Relaxed surfaces of SiOS (P212121)

Miller indices refer to the conventional cell with roughly a = 4.8 Å, b = 5.5 Å, c = 7.9 Å. A slab's termination, or an adsorbate's site, needn't be the most stable one. Unless it was free, the lattice is the bulk crystal's, which may come from another functional.

A (001) slab (8 O, 8 S and 8 Si atoms), relaxed in r2SCAN+D4:
24
Lattice="4.7751 0 0 0 5.7144 0 0 0 27.849" pbc="T T F"
S 2.615 3.372 6.005
Si 2.268 2.184 7.474
O 0.909 1.385 7.814
O 3.27 1.772 8.68
Si 4.694 1.12 9.072
S 4.345 4.727 9.164
S 0.764 1.925 10.837
Si 0.033 3.908 11.055
O 1.179 4.787 11.791
O 3.554 3.79 12.079
Si 2.38 4.573 12.859
S 3.289 0.705 13.359
S 1.486 3.563 14.49
Si 2.395 1.716 14.99
O 1.221 0.933 15.77
O 3.597 1.929 16.058
Si 4.743 1.051 16.794
S 4.011 4.782 17.012
S 0.43 1.87 18.685
Si 0.081 3.978 18.777
O 1.505 4.629 19.169
O 3.866 4.242 20.035
Si 2.507 5.041 20.375
S 2.16 0.515 21.844

A (001) slab (8 O, 8 S and 8 Si atoms), relaxed in r2SCAN+D4 with the first 12 atoms held:
24
Lattice="4.7751 0 0 0 5.7144 0 0 0 30.2499" pbc="T T F"
S 0.923 2.13 11.893
Si 4.752 3.98 12.322
O 1.161 4.837 13.026
O 3.549 3.735 13.391
Si 2.365 4.592 14.096
S 3.311 0.728 14.525
S 1.464 3.585 15.725
Si 2.41 1.735 16.154
O 1.226 0.877 16.858
O 3.614 1.98 17.224
Si 0.023 1.122 17.928
S 3.852 4.987 18.357
S 1.809 3.566 7.521
Si 2.264 2.146 8.736
O 1.294 0.938 9.234
O 3.661 1.942 9.504
Si 0.036 1.095 10.252
S 3.875 4.958 10.665
S 0.9 2.101 19.584
Si 4.739 3.952 19.998
O 1.114 4.799 20.746
O 3.481 3.795 21.016
Si 2.511 5.004 21.514
S 2.966 0.708 22.729
